Relaxed surfaces of SiC (P63mc)

Miller indices refer to the conventional cell with roughly a = 3.1 Å, c = 20.1 Å. A slab's termination, or an adsorbate's site, needn't be the most stable one. Unless it was free, the lattice is the bulk crystal's, which may come from another functional.

A (11-20) slab (56 C and 56 Si atoms), relaxed in r2SCAN:
112
Lattice="5.3257 0 0 0 20.0986 0 0 0 22.9443" pbc="T T F"
C 1.783 4.345 6.829
C 1.769 9.4 6.849
C 3.543 14.395 6.829
C 3.557 19.449 6.849
C 0.006 1.851 6.857
C 3.516 6.845 6.917
C 5.32 11.9 6.857
C 1.809 16.895 6.917
Si 5.136 0.113 7.098
Si 1.588 2.609 7.077
Si 3.36 5.109 7.095
Si 1.947 7.655 7.072
Si 0.19 10.162 7.098
Si 3.737 12.659 7.077
Si 1.966 15.159 7.095
Si 3.378 17.705 7.072
Si 4.431 2.502 8.332
Si 0.898 5.01 8.32
Si 2.676 10.038 8.333
Si 0.895 12.551 8.332
Si 4.427 15.059 8.32
Si 2.65 20.087 8.333
C 2.671 1.86 8.372
C 4.459 4.376 8.38
C 0.883 6.891 8.373
Si 4.452 7.515 8.356
C 4.432 9.389 8.374
C 2.654 11.909 8.372
C 0.866 14.425 8.38
C 4.443 16.94 8.373
Si 0.874 17.564 8.356
C 0.894 19.439 8.374
Si 5.306 -0.001 9.942
C 5.309 1.885 9.924
Si 1.762 2.509 9.94
C 1.772 4.395 9.922
Si 3.554 5.02 9.943
C 3.572 6.91 9.936
Si 1.797 7.537 9.943
C 1.798 9.422 9.924
Si 0.02 10.049 9.942
C 0.017 11.934 9.924
Si 3.564 12.559 9.94
C 3.554 14.445 9.922
Si 1.772 15.07 9.943
C 1.754 16.96 9.936
Si 3.529 17.586 9.943
C 3.528 19.471 9.924
C 2.659 1.877 11.472
Si 4.438 2.501 11.472
C 4.447 4.384 11.472
Si 0.899 5.014 11.472
C 0.897 6.907 11.472
Si 4.447 7.529 11.472
C 4.447 9.415 11.472
Si 2.67 10.041 11.472
C 2.667 11.926 11.472
Si 0.887 12.55 11.472
C 0.879 14.433 11.472
Si 4.427 15.063 11.472
C 4.429 16.956 11.472
Si 0.878 17.578 11.472
C 0.878 19.464 11.472
Si 2.656 20.09 11.472
Si 5.306 -0.001 13.002
C 5.309 1.885 13.02
Si 1.762 2.509 13.004
C 1.772 4.395 13.023
Si 3.554 5.02 13.002
C 3.572 6.91 13.008
Si 1.797 7.537 13.002
C 1.798 9.422 13.02
Si 0.02 10.049 13.002
C 0.017 11.934 13.02
Si 3.564 12.559 13.004
C 3.554 14.445 13.023
Si 1.772 15.07 13.002
C 1.754 16.96 13.008
Si 3.529 17.586 13.002
C 3.528 19.471 13.02
C 2.671 1.86 14.573
Si 4.431 2.502 14.612
C 4.459 4.376 14.564
Si 0.898 5.01 14.625
C 0.883 6.891 14.572
Si 4.452 7.515 14.588
C 4.432 9.389 14.571
Si 2.676 10.038 14.611
C 2.654 11.909 14.573
Si 0.895 12.551 14.612
C 0.866 14.425 14.564
Si 4.427 15.059 14.625
C 4.443 16.94 14.572
Si 0.874 17.564 14.588
C 0.894 19.439 14.571
Si 2.65 20.087 14.611
Si 5.136 0.113 15.846
Si 3.36 5.109 15.85
Si 0.19 10.162 15.846
Si 1.966 15.159 15.85
Si 1.588 2.609 15.867
Si 1.947 7.655 15.872
Si 3.737 12.659 15.867
Si 3.378 17.705 15.872
C 3.516 6.845 16.028
C 1.809 16.895 16.028
C 0.006 1.851 16.087
C 1.783 4.345 16.115
C 1.769 9.4 16.095
C 5.32 11.9 16.087
C 3.543 14.395 16.115
C 3.557 19.449 16.095

A (21-30) slab (88 C and 88 Si atoms), relaxed in r2SCAN:
176
Lattice="8.1351 0 0 0 20.0986 0 0 0 25.1265" pbc="T T F"
C 1.778 16.897 6.916
C 3.461 14.358 7.136
Si 1.89 15.18 7.054
C 3.508 19.482 7.162
Si 3.277 17.761 7.342
Si 3.635 12.64 7.387
C 5.254 1.893 7.538
C 5.2 11.843 7.527
Si 4.99 0.161 7.719
Si 5.392 10.109 7.782
C 7.018 4.375 7.878
C 6.997 9.38 7.866
C 6.992 16.909 7.927
C 0.523 14.367 8.027
Si 7.006 15.195 8.034
Si 0.52 17.663 8.044
Si 6.761 2.626 8.06
Si 7.163 7.629 8.137
C 0.578 19.461 8.2
Si 2.236 0.102 8.328
C 0.605 6.85 8.289
Si 0.385 5.101 8.449
C 2.263 11.818 8.36
Si 0.611 12.593 8.368
C 2.328 1.909 8.549
Si 3.987 2.631 8.669
C 4.02 9.257 8.71
Si 2.364 10.022 8.719
Si 4.066 15.073 8.745
C 4.079 16.947 8.804
C 4.099 4.473 8.924
Si 4.116 7.398 9.024
Si 5.82 4.998 9.144
Si 5.808 12.535 9.13
Si 5.804 17.6 9.129
C 5.857 6.887 9.204
C 5.783 14.401 9.155
C 5.822 19.468 9.167
C 7.581 1.876 9.537
Si 7.567 10.017 9.509
C 7.54 11.904 9.53
Si 7.576 20.094 9.454
Si 1.197 2.496 9.822
C 1.147 16.964 9.837
C 1.208 4.384 9.927
Si 1.195 7.489 9.903
C 1.16 9.386 9.911
Si 1.161 15.114 9.875
C 2.899 14.428 10.137
Si 2.951 5 10.222
Si 2.911 12.56 10.244
Si 2.876 17.622 10.161
C 2.888 19.489 10.166
C 2.916 6.89 10.296
Si 4.611 0.039 10.503
C 4.64 1.921 10.528
C 4.649 11.905 10.508
Si 4.671 10.026 10.609
C 6.365 16.964 10.844
Si 6.376 2.519 10.874
C 6.415 4.407 10.913
Si 6.431 7.527 10.947
C 6.414 9.416 10.892
Si 6.366 15.084 10.852
Si 8.125 12.558 11.239
C 8.114 14.433 11.17
Si 8.115 17.595 11.163
C 8.119 19.474 11.197
Si 0.016 5.011 11.269
C 0.035 6.91 11.276
Si 1.732 0.005 11.491
C 1.736 11.92 11.536
C 1.74 1.885 11.565
Si 1.749 10.04 11.608
Si 3.465 15.069 11.85
C 3.474 16.957 11.832
Si 3.487 2.512 11.861
C 3.498 4.393 11.944
C 3.494 9.41 11.908
Si 3.508 7.527 11.966
Si 5.247 5.015 12.243
Si 5.217 12.545 12.234
C 5.205 14.427 12.174
Si 5.212 17.589 12.171
C 5.222 19.475 12.194
C 5.253 6.91 12.263
Si 6.97 20.095 12.521
C 6.982 1.879 12.57
Si 6.976 10.045 12.605
C 6.964 11.928 12.556
Si 0.594 2.496 12.893
C 0.589 9.426 12.932
Si 0.563 15.064 12.883
C 0.558 16.959 12.864
C 0.606 4.378 12.953
Si 0.598 7.54 12.955
C 2.313 14.442 13.182
Si 2.303 17.576 13.16
C 2.317 19.459 13.219
Si 2.345 5.02 13.277
C 2.337 6.907 13.294
Si 2.324 12.561 13.266
Si 4.062 20.09 13.518
C 4.075 1.871 13.59
Si 4.079 10.054 13.635
C 4.07 11.934 13.561
Si 5.821 2.509 13.887
C 5.827 9.425 13.93
Si 5.794 15.06 13.857
C 5.775 16.959 13.85
C 5.831 4.384 13.957
Si 5.831 7.546 13.964
C 7.531 14.456 14.213
Si 7.515 17.577 14.179
C 7.532 19.465 14.235
Si 7.58 5.035 14.274
C 7.581 6.915 14.283
Si 7.57 12.568 14.252
Si 1.14 20.075 14.518
C 1.162 1.856 14.619
Si 1.2 10.088 14.624
C 1.171 11.97 14.599
C 2.894 16.939 14.83
Si 2.9 2.511 14.882
Si 2.86 15.05 14.905
C 2.912 4.379 14.989
Si 2.935 7.572 14.966
C 2.922 9.44 14.961
C 4.603 14.434 15.2
Si 4.615 17.538 15.224
C 4.651 19.435 15.215
Si 4.649 5.065 15.251
C 4.664 6.915 15.289
Si 4.613 12.545 15.305
C 6.406 1.854 15.597
C 6.365 11.925 15.59
Si 6.379 20.066 15.618
Si 6.37 10.045 15.673
C 8.089 16.936 15.922
Si 0.003 2.486 15.997
C 0.028 4.352 15.972
Si 0.007 7.551 15.998
C 8.124 9.419 15.959
Si 8.126 15.047 15.982
Si 1.694 17.448 16.103
C 1.712 14.522 16.202
C 1.731 6.897 16.323
Si 1.744 5.024 16.381
C 1.791 19.306 16.416
Si 3.447 20.071 16.408
Si 1.824 12.68 16.457
C 3.483 11.959 16.577
Si 5.426 15.15 16.678
C 3.547 1.768 16.767
Si 5.2 2.544 16.759
Si 3.574 10.151 16.799
C 5.205 16.9 16.838
C 5.233 9.412 16.926
Si 6.783 17.678 16.99
C 5.288 4.318 17.1
Si 6.94 5.146 17.093
Si 5.29 7.614 17.082
Si 7.185 12.675 17.067
C 6.954 6.859 17.199
C 6.928 14.424 17.248
Si 0.419 0.06 17.345
C 6.949 19.429 17.26
Si 0.821 10.21 17.407
C 0.611 1.794 17.599
C 0.557 11.942 17.588
Si 2.176 2.59 17.739
Si 2.534 7.712 17.785
C 2.35 4.308 17.991
C 2.303 9.433 17.964
Si 3.921 5.13 18.072
C 4.033 6.847 18.211

A (10-10) slab (32 C and 32 Si atoms), relaxed in r2SCAN:
64
Lattice="3.0748 0 0 0 20.0986 0 0 0 25.2589" pbc="T T F"
C 1.537 16.915 6.906
Si 1.537 15.204 6.955
C 0 14.36 7.549
Si 0 17.666 7.565
C 0 19.468 7.808
Si 0 12.568 7.892
Si 1.537 0.091 8.472
Si 1.537 9.877 8.519
C 1.537 11.815 8.502
C 1.537 1.896 8.795
Si 0 2.649 9.434
Si 0 15.121 9.448
C 0 16.983 9.428
C 0 9.309 9.489
C 0 4.475 9.676
Si 0 7.484 9.801
C 1.537 14.42 10.272
Si 1.537 17.632 10.288
Si 1.537 12.535 10.365
C 1.537 19.508 10.37
Si 1.537 5.001 10.462
C 1.537 6.89 10.557
Si 0 0.055 11.225
C 0 11.895 11.221
C 0 1.922 11.335
Si 0 10.009 11.316
Si 1.537 15.073 12.091
C 1.537 16.968 12.068
Si 1.537 2.528 12.205
C 1.537 9.427 12.223
C 1.537 4.402 12.317
Si 1.537 7.553 12.338
C 0 14.452 12.942
Si 0 17.603 12.921
C 0 19.476 13.036
Si 0 12.577 13.054
Si 0 5.023 13.168
C 0 6.919 13.191
C 1.537 11.971 13.924
Si 1.537 20.059 13.943
C 1.537 1.846 14.038
Si 1.537 10.104 14.034
C 0 16.939 14.702
Si 0 15.05 14.797
Si 0 2.486 14.894
C 0 9.459 14.889
C 0 4.371 14.987
Si 0 7.582 14.971
Si 1.537 17.533 15.458
C 1.537 14.524 15.582
Si 1.537 5.072 15.811
C 1.537 6.934 15.831
Si 1.537 12.698 15.825
C 1.537 19.359 15.769
C 0 11.946 16.464
Si 0 19.927 16.74
C 0 1.766 16.757
Si 0 10.141 16.787
Si 1.537 2.519 17.367
C 1.537 9.418 17.451
C 1.537 4.31 17.71
Si 1.537 7.617 17.694
Si 0 5.154 18.304
C 0 6.865 18.353

A (10-11) slab (32 C and 32 Si atoms), relaxed in r2SCAN with the first 26 atoms held:
64
Lattice="3.0748 0 0 1.5374 20.2742 0 0 0 24.0873" pbc="T T F"
Si 1.537 11.87 10.049
C 1.537 13.738 10.297
Si 1.537 1.674 10.489
Si 3.075 9.264 10.6
C 1.537 3.543 10.737
Si 1.537 16.854 10.71
C 3.075 11.133 10.847
C 1.537 18.722 10.957
Si 1.537 6.658 11.15
C 1.537 8.527 11.397
Si 3.075 4.05 11.7
C 3.075 5.924 11.948
Si 3.075 19.227 11.919
Si 1.537 14.129 12.14
C 1.537 0.821 12.167
C 1.537 16.003 12.388
Si 3.075 11.52 12.689
C 3.075 13.388 12.937
Si 3.075 1.325 13.129
Si 1.537 8.915 13.239
Si 3.075 16.504 13.35
C 3.075 3.193 13.377
C 1.537 10.784 13.487
C 3.075 18.372 13.597
Si 3.075 6.309 13.789
C 3.075 8.177 14.037
Si 1.537 15.067 7.091
C 1.537 16.793 7.175
C 1.537 0.509 7.511
Si 3.075 12.282 7.62
C 3.075 14.136 7.551
Si 3.075 1.604 7.808
Si 1.537 9.513 7.756
Si 3.075 17.449 7.912
C 3.075 3.469 8.066
C 1.537 11.464 8.135
C 3.075 19.41 8.267
Si 3.075 6.995 8.75
C 3.075 8.82 8.728
Si 1.537 4.105 8.874
C 1.537 6.108 9.154
Si 1.537 19.609 9.346
Si 3.075 14.559 9.53
C 3.075 1.127 9.658
C 3.075 16.446 9.711
Si 1.537 3.7 14.344
Si 1.537 18.874 14.543
C 1.537 5.556 14.565
C 3.075 0.446 14.769
Si 3.075 13.76 14.875
C 3.075 15.691 15.072
Si 1.537 11.264 15.44
C 1.537 13.094 15.531
Si 1.537 0.804 15.76
Si 1.537 16.331 15.839
C 3.075 10.422 15.949
Si 3.075 8.586 15.962
C 1.537 2.66 16.126
C 1.537 18.11 16.321
Si 1.537 5.946 16.514
C 1.537 7.777 16.519
Si 3.075 3.433 16.799
C 3.075 5.13 17.072
Si 3.075 18.974 17.089

A (11-20) slab (88 C and 88 Si atoms), relaxed in r2SCAN with the first 80 atoms held:
176
Lattice="5.3257 0 0 0 20.0986 0 0 0 29.0939" pbc="T T F"
Si 2.663 0.002 11.472
C 2.663 1.887 11.472
Si 4.438 2.512 11.472
C 4.438 4.397 11.472
Si 0.888 5.027 11.472
C 0.888 6.917 11.472
Si 4.438 7.54 11.472
C 4.438 9.424 11.472
Si 2.663 10.051 11.472
C 2.663 11.936 11.472
Si 0.888 12.562 11.472
C 0.888 14.446 11.472
Si 4.438 15.076 11.472
C 4.438 16.966 11.472
Si 0.888 17.589 11.472
C 0.888 19.474 11.472
Si 0 0.002 13.01
C 0 1.887 13.01
Si 1.775 2.512 13.01
C 1.775 4.397 13.01
Si 3.55 5.027 13.01
C 3.55 6.917 13.01
Si 1.775 7.54 13.01
C 1.775 9.424 13.01
Si 0 10.051 13.01
C 0 11.936 13.01
Si 3.55 12.562 13.01
C 3.55 14.446 13.01
Si 1.775 15.076 13.01
C 1.775 16.966 13.01
Si 3.55 17.589 13.01
C 3.55 19.474 13.01
Si 2.663 0.002 14.547
C 2.663 1.887 14.547
Si 4.438 2.512 14.547
C 4.438 4.397 14.547
Si 0.888 5.027 14.547
C 0.888 6.917 14.547
Si 4.438 7.54 14.547
C 4.438 9.424 14.547
Si 2.663 10.051 14.547
C 2.663 11.936 14.547
Si 0.888 12.562 14.547
C 0.888 14.446 14.547
Si 4.438 15.076 14.547
C 4.438 16.966 14.547
Si 0.888 17.589 14.547
C 0.888 19.474 14.547
Si 0 0.002 16.084
C 0 1.887 16.084
Si 1.775 2.512 16.084
C 1.775 4.397 16.084
Si 3.55 5.027 16.084
C 3.55 6.917 16.084
Si 1.775 7.54 16.084
C 1.775 9.424 16.084
Si 0 10.051 16.084
C 0 11.936 16.084
Si 3.55 12.562 16.084
C 3.55 14.446 16.084
Si 1.775 15.076 16.084
C 1.775 16.966 16.084
Si 3.55 17.589 16.084
C 3.55 19.474 16.084
Si 2.663 0.002 17.622
C 2.663 1.887 17.622
Si 4.438 2.512 17.622
C 4.438 4.397 17.622
Si 0.888 5.027 17.622
C 0.888 6.917 17.622
Si 4.438 7.54 17.622
C 4.438 9.424 17.622
Si 2.663 10.051 17.622
C 2.663 11.936 17.622
Si 0.888 12.562 17.622
C 0.888 14.446 17.622
Si 4.438 15.076 17.622
C 4.438 16.966 17.622
Si 0.888 17.589 17.622
C 0.888 19.474 17.622
C 1.78 4.353 6.833
C 3.545 14.402 6.833
C 0.007 1.858 6.861
C 3.511 6.854 6.92
C 1.764 9.407 6.852
C 5.318 11.908 6.861
C 1.815 16.903 6.92
C 3.561 19.457 6.852
Si 5.14 0.12 7.1
Si 1.589 2.617 7.08
Si 3.356 5.117 7.097
Si 1.942 7.664 7.074
Si 0.186 10.169 7.1
Si 3.736 12.666 7.08
Si 1.969 15.167 7.097
Si 3.384 17.713 7.074
Si 4.431 2.51 8.335
Si 0.894 5.018 8.322
Si 2.671 10.046 8.335
Si 0.894 12.559 8.335
Si 4.432 15.068 8.322
Si 2.655 20.095 8.335
C 2.673 1.868 8.373
C 4.456 4.384 8.382
C 0.876 6.899 8.373
Si 4.446 7.524 8.359
C 4.427 9.398 8.375
C 2.652 11.917 8.373
C 0.87 14.433 8.382
C 4.449 16.948 8.373
Si 0.88 17.573 8.359
C 0.899 19.447 8.375
Si 5.313 0.008 9.944
C 5.312 1.894 9.928
Si 1.764 2.518 9.942
C 1.767 4.405 9.925
Si 3.548 5.029 9.943
C 3.563 6.919 9.939
Si 1.787 7.545 9.944
C 1.79 9.43 9.927
Si 0.012 10.057 9.944
C 0.014 11.943 9.928
Si 3.561 12.568 9.942
C 3.559 14.454 9.925
Si 1.778 15.079 9.943
C 1.762 16.968 9.939
Si 3.538 17.594 9.944
C 3.536 19.479 9.927
Si 5.313 0.008 19.15
Si 1.787 7.545 19.15
Si 0.012 10.057 19.15
Si 3.538 17.594 19.15
C 5.312 1.894 19.166
Si 1.764 2.518 19.152
C 1.767 4.405 19.169
Si 3.548 5.029 19.151
C 3.563 6.919 19.155
C 1.79 9.43 19.167
C 0.014 11.943 19.166
Si 3.561 12.568 19.152
C 3.559 14.454 19.169
Si 1.778 15.079 19.151
C 1.762 16.968 19.155
C 3.536 19.479 19.167
C 2.673 1.868 20.721
C 4.456 4.384 20.712
C 0.876 6.899 20.721
Si 4.446 7.524 20.735
C 4.427 9.398 20.719
C 2.652 11.917 20.721
C 0.87 14.433 20.712
C 4.449 16.948 20.721
Si 0.88 17.573 20.735
C 0.899 19.447 20.719
Si 4.431 2.51 20.759
Si 0.894 5.018 20.772
Si 2.671 10.046 20.758
Si 0.894 12.559 20.759
Si 4.432 15.068 20.772
Si 2.655 20.095 20.758
Si 5.14 0.12 21.994
Si 1.589 2.617 22.014
Si 3.356 5.117 21.997
Si 1.942 7.664 22.019
Si 0.186 10.169 21.994
Si 3.736 12.666 22.014
Si 1.969 15.167 21.997
Si 3.384 17.713 22.019
C 0.007 1.858 22.232
C 3.511 6.854 22.174
C 1.764 9.407 22.242
C 5.318 11.908 22.232
C 1.815 16.903 22.174
C 3.561 19.457 22.242
C 1.78 4.353 22.26
C 3.545 14.402 22.26
